Relaxed surfaces of Nb5Ni2B5 (Cmcm)

Miller indices refer to the conventional cell with roughly a = 3.3 Å, b = 8.6 Å, c = 18.9 Å. A slab's termination, or an adsorbate's site, needn't be the most stable one. Unless it was free, the lattice is the bulk crystal's, which may come from another functional.

A (001) slab (10 B, 10 Nb and 4 Ni atoms), relaxed in r2SCAN with the first 12 atoms held:
24
Lattice="3.2666 0 0 1.6333 4.3428 0 0 0 32.5011" pbc="T T F"
B 1.633 1.318 12.916
Nb 3.267 3.095 12.916
Nb 3.267 0.568 14.527
B 1.633 2.334 14.504
Ni 3.267 3.091 15.667
Nb 1.633 1.271 16.834
B 1.633 3.849 16.861
B 3.267 0.494 18.414
Nb 3.267 3.071 18.442
Ni 1.633 1.251 19.608
Nb 1.633 3.775 20.748
B 3.267 2.009 20.772
Nb 3.267 3.136 7.462
B 3.267 0.401 7.557
Nb 1.633 1.259 8.971
B 1.633 3.8 9.051
Ni 3.267 3.075 10.161
Nb 3.267 0.563 11.314
B 1.633 2.331 11.322
Nb 1.633 1.235 22.345
B 3.267 3.035 22.384
B 3.267 2.008 23.931
Nb 1.633 3.787 23.945
Ni 1.633 1.377 24.998

A (001) slab (10 B, 10 Nb and 4 Ni atoms), relaxed in r2SCAN with the first 12 atoms held:
24
Lattice="3.2666 0 0 1.6333 4.3428 0 0 0 32.5273" pbc="T T F"
Nb 3.267 0.568 12.47
B 1.633 2.334 12.494
B 1.633 1.318 14.082
Nb 3.267 3.095 14.082
Nb 3.267 0.568 15.694
B 1.633 2.334 15.67
Ni 3.267 3.091 16.834
Nb 1.633 1.271 18
B 1.633 3.849 18.027
B 3.267 0.494 19.58
Nb 3.267 3.071 19.608
Ni 1.633 1.251 20.774
Ni 1.633 1.136 7.517
B 3.267 0.516 8.607
Nb 3.267 3.054 8.571
B 1.633 3.835 10.104
Nb 1.633 1.281 10.198
Ni 3.267 3.093 11.318
B 3.267 2.008 21.918
Nb 1.633 3.771 21.912
B 3.267 3.053 23.472
Nb 1.633 1.229 23.564
B 3.267 2.105 24.983
Nb 1.633 3.713 25.052

A (130) slab (50 B, 50 Nb and 20 Ni atoms), relaxed in r2SCAN:
120
Lattice="6.5474 0 0 0 18.8873 0 0 0 24.7736" pbc="T T F"
B 1.426 3.072 7.591
B 1.426 6.371 7.591
Nb 3.759 3.085 7.729
Nb 3.759 6.359 7.729
B 3.826 10.289 7.839
B 3.826 18.042 7.839
Ni 6.187 2.01 7.976
B 2.052 4.722 8.001
Nb 6.176 4.722 8.002
Ni 6.187 7.434 7.976
Nb 6.189 10.247 7.978
Nb 6.189 18.084 7.978
B 6.184 14.165 8.071
Nb 2.076 0.835 8.202
Nb 2.076 8.609 8.202
Ni 2.056 11.35 8.224
Nb 2.015 14.165 8.199
Ni 2.056 16.981 8.224
B 4.474 0.745 8.298
B 4.474 8.699 8.298
Nb 4.486 12.553 8.427
Nb 4.486 15.778 8.427
B 0.331 12.618 8.539
B 0.331 15.713 8.539
B 5.445 3.158 9.617
B 5.445 6.285 9.617
Nb 1.29 3.145 9.876
Nb 1.29 6.298 9.876
B 1.337 10.182 9.858
B 1.337 18.149 9.858
B 3.749 14.165 10.047
Ni 3.73 1.966 10.072
Nb 3.699 4.722 10.097
Ni 3.73 7.477 10.072
Nb 3.732 10.233 10.136
Nb 3.732 18.098 10.136
Nb 6.133 0.82 10.337
Nb 6.133 8.624 10.337
Ni 6.174 11.414 10.295
Ni 6.174 16.917 10.295
B 6.1 4.722 10.374
Nb 6.15 14.165 10.377
B 1.982 0.81 10.583
B 1.982 8.634 10.583
Nb 2.033 12.547 10.564
Nb 2.033 15.784 10.564
B 4.432 12.579 10.805
B 4.432 15.751 10.805
B 2.993 3.128 11.776
B 2.993 6.316 11.776
Nb 5.382 3.1 12.006
Nb 5.382 6.344 12.006
B 5.438 10.213 11.999
B 5.438 18.117 11.999
Nb 1.279 10.251 12.233
B 1.315 14.165 12.23
Nb 1.279 18.08 12.233
Ni 1.26 1.974 12.267
Nb 1.265 4.722 12.312
Ni 1.26 7.469 12.267
Nb 3.696 0.808 12.541
B 3.66 4.722 12.543
Nb 3.696 8.636 12.541
Ni 3.715 11.418 12.506
Nb 3.71 14.165 12.461
Ni 3.715 16.913 12.506
B 6.084 0.77 12.775
B 6.084 8.674 12.775
Nb 6.14 12.543 12.768
Nb 6.14 15.788 12.768
B 1.981 12.572 12.997
B 1.981 15.759 12.997
B 0.543 3.136 13.969
B 0.543 6.308 13.969
Nb 2.941 3.103 14.209
Nb 2.941 6.34 14.209
B 2.992 10.253 14.191
B 2.992 18.078 14.191
Nb 5.372 4.722 14.397
Nb 5.389 10.264 14.437
B 5.422 14.165 14.399
Nb 5.389 18.067 14.437
Ni 5.348 1.971 14.478
Ni 5.348 7.473 14.478
Nb 1.242 0.789 14.637
Nb 1.242 8.654 14.637
B 1.226 4.722 14.726
Ni 1.245 11.41 14.702
Nb 1.276 14.165 14.676
Ni 1.245 16.921 14.702
B 3.637 0.738 14.916
B 3.637 8.705 14.916
Nb 3.685 12.589 14.898
Nb 3.685 15.742 14.898
B 6.077 12.602 15.157
B 6.077 15.729 15.157
B 4.644 3.175 16.234
B 4.644 6.269 16.234
Nb 0.489 3.109 16.346
Nb 0.489 6.334 16.346
Ni 2.919 1.906 16.55
Ni 2.919 7.537 16.55
B 0.501 10.189 16.476
B 0.501 18.142 16.476
Nb 2.96 4.722 16.574
Nb 2.899 10.279 16.572
Nb 2.899 18.052 16.572
B 5.338 4.722 16.703
Nb 5.333 0.803 16.796
Nb 5.333 8.64 16.796
Ni 5.335 11.454 16.798
B 2.922 14.165 16.772
Nb 5.346 14.165 16.771
Ni 5.335 16.877 16.798
B 1.149 0.845 16.934
B 1.149 8.598 16.934
Nb 1.215 12.529 17.044
Nb 1.215 15.802 17.044
B 3.549 12.516 17.183
B 3.549 15.815 17.183

A (021) slab (30 B, 30 Nb and 12 Ni atoms), relaxed in r2SCAN:
72
Lattice="3.2666 0 0 1.6333 19.3801 0 0 0 27.1617" pbc="T T F"
Nb 1.633 16.121 7.521
Ni 1.633 3.49 7.8
B 3.267 12.067 7.842
Ni 1.633 13.333 8.008
B 3.267 17.673 7.964
Nb 1.633 0.877 8.368
Nb 3.267 8.195 8.514
B 3.267 14.685 8.492
Nb 1.633 10.64 8.591
B 3.267 2.576 8.709
Nb 3.267 5.108 9.154
B 3.267 16.404 9.207
Nb 1.633 18.172 9.508
B 1.633 6.85 9.612
B 3.267 1.298 9.996
Nb 3.267 12.652 10.08
B 1.633 8.602 10.163
Nb 1.633 15.031 10.232
Nb 1.633 3.008 10.43
Ni 3.267 9.916 10.626
B 1.633 5.505 10.858
Ni 1.633 0.312 11.016
B 1.633 11.251 11.132
Nb 3.267 7.239 11.298
Nb 3.267 17.003 11.652
B 1.633 12.995 11.785
Ni 3.267 4.566 11.887
B 1.633 18.721 12.036
Ni 3.267 14.33 12.268
Nb 3.267 1.852 12.529
Nb 1.633 9.217 12.687
B 1.633 15.634 12.75
B 1.633 3.567 12.922
Nb 3.267 11.619 12.875
Nb 1.633 6.068 13.425
B 1.633 17.405 13.383
Nb 3.267 19.151 13.737
B 3.267 7.814 13.779
B 1.633 2.272 14.24
Nb 1.633 13.6 14.287
B 3.267 9.585 14.412
Nb 3.267 16.002 14.475
Nb 3.267 3.987 14.632
Ni 1.633 10.889 14.893
B 3.267 6.498 15.126
Ni 3.267 1.273 15.274
B 3.267 12.224 15.377
Nb 1.633 8.216 15.509
Nb 1.633 17.98 15.863
B 3.267 13.968 16.029
Ni 1.633 5.527 16.146
B 1.633 0.334 16.304
Ni 1.633 15.303 16.536
Nb 1.633 2.831 16.732
Nb 3.267 10.188 16.93
B 3.267 16.617 16.998
Nb 1.633 12.567 17.082
B 3.267 4.541 17.165
B 3.267 18.369 17.55
Nb 3.267 7.047 17.654
Nb 3.267 0.731 18.008
B 1.633 8.815 17.955
B 3.267 3.263 18.453
Nb 3.267 14.579 18.571
Nb 1.633 17.024 18.648
B 1.633 10.534 18.67
Nb 1.633 4.962 18.794
B 1.633 7.546 19.198
Ni 3.267 11.886 19.154
B 1.633 13.152 19.319
Ni 1.633 2.349 19.362
Nb 3.267 9.098 19.641

A (010) slab (30 B, 30 Nb and 12 Ni atoms), relaxed in r2SCAN:
72
Lattice="3.2666 0 0 0 18.8873 0 0 0 26.8204" pbc="T T F"
Nb 0 3.172 7.52
Nb 0 6.272 7.52
B 0 10.171 7.688
B 0 18.16 7.688
Nb 1.633 0.816 8.109
Nb 1.633 8.627 8.109
Ni 1.633 11.378 8.12
Ni 1.633 16.953 8.12
Nb 1.633 14.165 8.221
B 1.633 4.722 8.293
B 0 12.609 8.911
B 0 15.722 8.911
B 1.633 3.133 9.214
B 1.633 6.311 9.214
Ni 0 1.962 9.948
Ni 0 7.481 9.948
B 0 14.165 9.917
Nb 0 4.722 10.018
Nb 0 10.268 10.003
Nb 0 18.063 10.003
B 1.633 0.774 10.725
B 1.633 8.669 10.725
Nb 1.633 12.565 10.663
Nb 1.633 15.766 10.663
B 1.633 10.229 11.741
B 1.633 18.102 11.741
Nb 1.633 3.104 11.81
Nb 1.633 6.339 11.81
Nb 0 0.802 12.509
Nb 0 8.642 12.509
Ni 0 11.417 12.499
Nb 0 14.165 12.475
Ni 0 16.913 12.499
B 0 4.722 12.56
B 1.633 12.58 13.249
B 1.633 15.751 13.249
B 0 3.137 13.571
B 0 6.307 13.571
Ni 1.633 1.974 14.322
Nb 1.633 4.722 14.346
Ni 1.633 7.47 14.322
Nb 1.633 10.246 14.312
B 1.633 14.165 14.261
Nb 1.633 18.085 14.312
Nb 0 12.548 15.011
Nb 0 15.783 15.011
B 0 0.785 15.079
B 0 8.659 15.079
B 0 10.218 16.095
B 0 18.113 16.095
Nb 0 3.121 16.158
Nb 0 6.323 16.158
Nb 1.633 0.825 16.818
Nb 1.633 8.619 16.818
Nb 1.633 14.165 16.802
B 1.633 4.722 16.903
Ni 1.633 11.406 16.872
Ni 1.633 16.925 16.872
B 0 12.577 17.607
B 0 15.754 17.607
B 1.633 3.165 17.91
B 1.633 6.278 17.91
B 0 14.165 18.527
Nb 0 4.722 18.6
Ni 0 1.934 18.7
Ni 0 7.509 18.7
Nb 0 10.26 18.711
Nb 0 18.071 18.711
B 1.633 0.728 19.132
B 1.633 8.716 19.132
Nb 1.633 12.615 19.3
Nb 1.633 15.716 19.3

A (131) slab (50 B, 50 Nb and 20 Ni atoms), relaxed in r2SCAN with the first 43 atoms held:
120
Lattice="6.5474 0 0 2.4446 19.0111 0 0 0 25.4512" pbc="T T F"
B 3.664 3.939 10.883
Ni 1.266 6.701 10.954
B 5.433 9.455 11.046
Nb 1.279 9.455 11.285
Nb 3.695 7.827 11.364
B 6.089 7.828 11.604
Ni 3.709 10.582 11.695
B 7.858 13.343 11.767
B 5.433 17.294 11.945
Nb 3.711 13.315 12.012
B 0.546 2.201 12.099
Nb 6.138 11.683 12.102
Nb 7.827 17.24 12.178
Nb 2.94 2.151 12.333
B 1.984 11.679 12.341
Ni 3.709 16.049 12.322
Ni 5.369 0.986 12.48
B 7.093 5.357 12.461
Nb 6.138 14.885 12.469
Nb 3.695 18.807 12.624
Nb 2.94 5.353 12.7
B 1.984 14.834 12.703
Nb 5.366 3.72 12.79
B 6.089 18.753 12.857
B 1.22 3.692 13.035
Ni 5.369 6.454 13.107
B 2.989 9.208 13.198
Nb 5.382 9.208 13.438
Nb 1.251 7.581 13.517
B 3.644 7.581 13.756
Ni 7.812 10.335 13.848
B 5.413 13.096 13.919
B 2.989 17.047 14.098
Nb 7.814 13.068 14.164
B 4.649 1.954 14.252
Nb 3.693 11.436 14.254
Nb 5.382 16.993 14.331
Nb 0.495 1.904 14.486
B 6.087 11.432 14.494
Ni 7.812 15.802 14.475
Ni 2.924 0.739 14.632
B 4.649 5.11 14.614
Nb 3.693 14.638 14.622
Ni 1.793 11.066 7.633
B 6.157 13.852 7.648
Nb 2.016 13.861 7.804
B 3.813 17.694 7.795
B 5.52 2.605 7.948
Nb 4.431 12.255 7.865
Nb 6.174 17.731 7.935
B 6.832 12.338 8.031
Nb 1.303 2.604 8.089
Ni 8.588 16.609 8.073
Ni 3.737 1.502 8.221
Nb 4.462 15.385 8.167
Nb 6.174 0.308 8.331
B 5.515 5.882 8.325
B 6.854 15.329 8.29
B 2.019 0.215 8.42
Nb 3.729 4.203 8.539
B 6.144 4.2 8.548
Nb 1.293 5.861 8.465
Ni 3.733 6.895 8.859
B 1.386 9.65 8.969
Nb 6.15 8.039 9.21
Nb 3.727 9.676 9.184
B 2.025 8.064 9.387
Ni 6.192 10.795 9.373
B 3.733 13.606 9.61
B 7.878 17.574 9.815
Nb 2.033 11.927 9.92
Nb 6.137 13.581 9.943
B 2.997 2.465 9.966
Ni 6.165 16.312 10.13
Nb 3.727 17.495 10.087
Nb 5.391 2.42 10.226
B 4.44 11.929 10.169
Ni 1.285 1.229 10.299
B 2.991 5.578 10.328
Nb 2.022 15.15 10.293
Nb 3.687 0.059 10.447
B 4.42 15.095 10.531
Nb 1.255 3.968 10.613
Nb 5.39 5.566 10.591
B 6.08 0.023 10.693
Nb 7.792 18.564 14.709
B 6.084 14.575 14.837
Nb 2.929 3.476 14.878
Nb 7.05 5.094 14.875
B 3.646 18.494 14.98
B 5.328 3.44 15.193
Ni 2.911 6.195 15.27
B 7.072 8.981 15.343
Nb 5.355 7.315 15.556
Nb 2.922 8.984 15.694
B 1.19 7.348 15.881
Ni 5.288 10.109 16.179
Nb 7.777 11.2 16.341
Nb 5.36 12.831 16.272
B 2.941 12.866 16.323
B 7.056 16.844 16.379
B 2.2 1.733 16.519
B 3.556 11.219 16.515
Nb 2.901 16.752 16.473
Nb 4.594 1.667 16.634
Ni 5.351 15.56 16.583
Ni 0.475 0.463 16.714
Nb 7.772 14.464 16.713
Nb 5.341 18.352 16.849
B 2.19 4.795 16.856
B 3.564 14.466 16.887
Nb 0.517 3.219 17.044
Nb 4.588 4.845 16.981
B 7.699 18.377 17
B 2.895 3.211 17.166
Ni 6.996 5.988 17.35
B 4.599 8.524 17.375
Nb 6.906 8.63 17.635
Nb 2.871 6.998 17.717
B 5.241 7.014 17.875

A (011) slab (30 B, 30 Nb and 12 Ni atoms), relaxed in r2SCAN:
72
Lattice="3.2666 0 0 0 20.7887 0 0 0 26.6422" pbc="T T F"
Ni 0 0.477 7.538
Nb 1.633 16.52 7.643
Nb 0 14.328 7.983
Nb 0 18.799 8.529
Nb 1.633 2.419 8.598
Nb 0 6.718 8.645
B 1.633 20.613 8.592
B 1.633 8.358 8.715
B 0 4.071 8.786
B 1.633 10.303 9.021
Ni 0 11.667 9.054
B 1.633 13.125 9.257
B 1.633 14.958 9.543
Ni 0 16.347 9.706
B 1.633 17.695 9.89
Nb 0 9.178 10.132
B 1.633 19.556 10.116
Nb 0 0.571 10.193
B 0 3.069 10.231
Nb 1.633 4.883 10.194
B 1.633 7.379 10.24
Nb 0 13.837 10.882
Nb 1.633 11.47 11.158
Ni 1.633 2.348 11.351
Ni 0 6.691 11.36
Nb 0 18.429 11.487
Nb 1.633 16.041 11.843
B 0 1.616 12.532
Nb 0 4.171 12.53
B 1.633 5.932 12.548
Nb 1.633 8.51 12.519
B 0 10.291 12.506
Nb 1.633 20.644 12.501
B 0 12.162 12.791
Ni 1.633 13.523 13.008
B 0 14.926 13.198
B 0 16.749 13.444
Ni 1.633 18.153 13.634
B 0 19.514 13.851
B 0 0.596 14.137
Nb 1.633 2.377 14.123
B 1.633 4.955 14.094
Nb 0 6.716 14.113
B 0 9.271 14.11
Nb 1.633 11.032 14.141
Nb 1.633 15.634 14.799
Nb 0 13.246 15.156
Ni 0 4.196 15.283
Ni 1.633 8.539 15.291
Nb 1.633 20.205 15.484
Nb 0 17.838 15.76
B 1.633 3.508 16.403
Nb 1.633 6.003 16.449
B 0 7.818 16.412
Nb 0 10.315 16.449
Nb 0 1.709 16.51
B 1.633 12.12 16.526
B 1.633 13.981 16.752
Ni 0 15.329 16.936
B 1.633 16.717 17.099
B 1.633 18.55 17.386
B 1.633 0.584 17.621
Ni 0 20.008 17.588
B 1.633 2.529 17.927
B 0 6.815 17.856
Nb 0 4.168 17.997
Nb 1.633 8.468 18.045
B 1.633 11.063 18.05
Nb 0 12.877 18.113
Nb 0 17.347 18.659
Nb 1.633 15.156 19
Ni 0 10.41 19.104

A (023) slab (30 B, 30 Nb and 12 Ni atoms), relaxed in r2SCAN with the first 24 atoms held:
72
Lattice="3.2666 0 0 1.6333 22.9449 0 0 0 25.0537" pbc="T T F"
Nb 1.633 4.515 10.965
Ni 1.633 10.775 11.093
B 3.267 0.878 11.328
B 3.267 2.762 11.262
B 1.633 21.023 11.42
Ni 3.267 22.435 11.365
Ni 3.267 17.771 11.543
B 1.633 19.183 11.488
B 1.633 14.499 11.645
B 1.633 16.383 11.58
Ni 3.267 6.486 11.815
Nb 3.267 12.746 11.943
B 3.267 10.222 12.394
Nb 1.633 8.48 12.651
Nb 1.633 1.862 12.795
Nb 3.267 20.163 12.957
B 1.633 5.959 13.099
Nb 3.267 15.508 13.108
Nb 3.267 4.219 13.375
B 1.633 13.769 13.383
Nb 1.633 22.509 13.526
Nb 1.633 17.866 13.688
Nb 1.633 11.247 13.831
B 3.267 9.505 14.089
Nb 3.267 1.921 7.466
Ni 3.267 8.238 7.643
B 1.633 0.348 7.834
Ni 1.633 20.013 7.87
B 3.267 21.414 7.933
Ni 1.633 15.307 8.039
B 3.267 18.563 8.039
B 3.267 16.752 8.103
B 3.267 12.01 8.232
B 3.267 13.914 8.191
Ni 1.633 3.925 8.289
Nb 1.633 10.298 8.371
B 1.633 7.821 8.835
Nb 3.267 6.03 9.062
Nb 1.633 22.38 9.172
B 3.267 3.497 9.448
Nb 1.633 17.706 9.359
Nb 1.633 13.018 9.484
Nb 1.633 1.757 9.836
B 3.267 11.248 9.854
Nb 3.267 20.039 9.94
Nb 3.267 15.402 10.095
Nb 3.267 8.807 10.291
B 1.633 7.033 10.479
Nb 3.267 6.957 14.513
Ni 3.267 13.24 14.66
Ni 3.267 1.965 14.94
B 1.633 3.345 14.903
B 1.633 5.232 14.865
B 1.633 0.551 14.989
Ni 1.633 20.216 15.128
B 3.267 21.637 15.053
B 3.267 17.005 15.171
B 3.267 18.86 15.165
Ni 1.633 8.958 15.416
Nb 1.633 15.229 15.506
B 1.633 12.733 15.838
Nb 3.267 10.969 16.307
Nb 3.267 4.322 16.374
B 3.267 8.285 16.455
Nb 1.633 22.618 16.508
Nb 1.633 17.934 16.689
B 3.267 16.251 16.77
Nb 1.633 6.724 16.895
Nb 1.633 2.019 17.008
Nb 3.267 20.399 17.191
Nb 3.267 13.692 17.324
B 1.633 12.147 17.468

A (041) slab (50 B, 50 Nb and 20 Ni atoms), relaxed in r2SCAN with the first 42 atoms held:
120
Lattice="3.2666 0 0 1.6333 38.0234 0 0 0 25.3503" pbc="T T F"
Ni 1.633 8.274 10.779
Nb 3.267 13.399 10.877
Nb 3.267 22.91 10.928
B 3.267 35.635 10.915
Nb 1.633 28.484 10.995
Nb 1.633 5.54 11.097
B 3.267 19.041 11.298
B 3.267 32.48 11.277
Ni 1.633 2.806 11.407
B 3.267 9.546 11.395
B 1.633 24.597 11.489
Nb 1.633 0.048 11.704
Nb 1.633 20.7 11.89
B 3.267 34.174 12.105
B 3.267 11.202 12.199
Ni 1.633 17.941 12.187
B 3.267 1.707 12.296
B 1.633 26.291 12.317
Nb 1.633 15.207 12.497
Nb 3.267 30.287 12.599
Nb 3.267 7.349 12.717
B 1.633 23.136 12.679
Nb 1.633 35.861 12.666
Ni 1.633 12.474 12.815
Ni 3.267 27.533 12.936
Nb 1.633 32.658 13.034
Nb 3.267 4.147 13.085
B 3.267 16.872 13.072
Nb 1.633 9.72 13.152
Nb 3.267 24.8 13.254
B 3.267 13.717 13.435
B 3.267 0.277 13.455
B 1.633 5.834 13.646
Ni 3.267 22.066 13.565
B 1.633 28.806 13.552
Nb 3.267 19.308 13.862
Nb 1.633 1.936 14.047
B 3.267 15.41 14.262
Ni 3.267 37.201 14.344
B 1.633 30.461 14.356
B 1.633 7.527 14.474
B 1.633 20.967 14.453
Nb 1.633 37.705 7.514
Nb 3.267 20.107 7.727
Ni 3.267 17.401 7.972
B 1.633 33.707 8.038
B 1.633 1.135 8.136
B 1.633 10.668 8.193
Nb 3.267 14.69 8.267
B 3.267 25.807 8.271
Nb 3.267 35.329 8.314
Nb 1.633 29.75 8.368
Nb 1.633 6.821 8.458
Ni 3.267 11.914 8.484
B 3.267 22.49 8.621
Ni 1.633 26.995 8.585
Nb 3.267 32.202 8.669
Nb 1.633 3.63 8.827
Nb 3.267 9.187 8.801
B 1.633 16.338 8.765
Nb 1.633 24.252 8.825
B 1.633 13.236 9.136
Ni 1.633 21.554 9.226
B 3.267 37.745 9.223
B 3.267 28.312 9.255
B 3.267 5.315 9.355
Nb 1.633 18.799 9.474
Nb 3.267 1.458 9.764
B 1.633 14.905 9.943
B 3.267 29.979 10.04
Ni 1.633 36.683 9.995
B 3.267 7.02 10.133
B 3.267 20.463 10.133
Nb 1.633 33.977 10.369
B 3.267 3.877 10.505
Nb 1.633 11.048 10.476
Nb 3.267 16.571 10.527
Nb 3.267 26.119 10.569
Ni 1.633 31.251 10.614
Nb 3.267 11.509 14.74
Nb 3.267 34.48 14.66
Nb 1.633 17.101 14.8
B 1.633 4.362 14.85
Nb 1.633 26.599 14.881
Ni 3.267 31.738 15.007
Ni 3.267 8.745 15.14
Nb 1.633 13.873 15.168
Nb 1.633 23.402 15.219
Nb 3.267 28.956 15.274
B 1.633 36.141 15.264
Nb 3.267 6.02 15.376
B 1.633 19.547 15.606
B 1.633 32.988 15.632
B 1.633 10.012 15.716
Ni 3.267 3.259 15.772
B 3.267 25.09 15.798
Nb 3.267 0.559 15.986
Nb 3.267 21.194 16.181
B 1.633 34.677 16.41
B 1.633 11.677 16.481
Ni 3.267 18.422 16.527
B 1.633 2.162 16.583
B 3.267 26.779 16.622
Nb 3.267 15.712 16.925
Nb 3.267 36.366 16.936
B 3.267 23.658 16.968
Nb 1.633 30.807 16.954
Nb 1.633 7.774 17.075
B 1.633 17.359 17.097
Ni 3.267 12.977 17.152
Ni 1.633 28.086 17.266
Nb 3.267 33.181 17.307
B 1.633 0.633 17.423
Nb 1.633 4.715 17.372
Nb 3.267 10.25 17.383
B 1.633 14.152 17.471
Nb 1.633 25.317 17.468
B 3.267 29.325 17.564
B 3.267 6.231 17.705
Ni 1.633 22.703 17.779
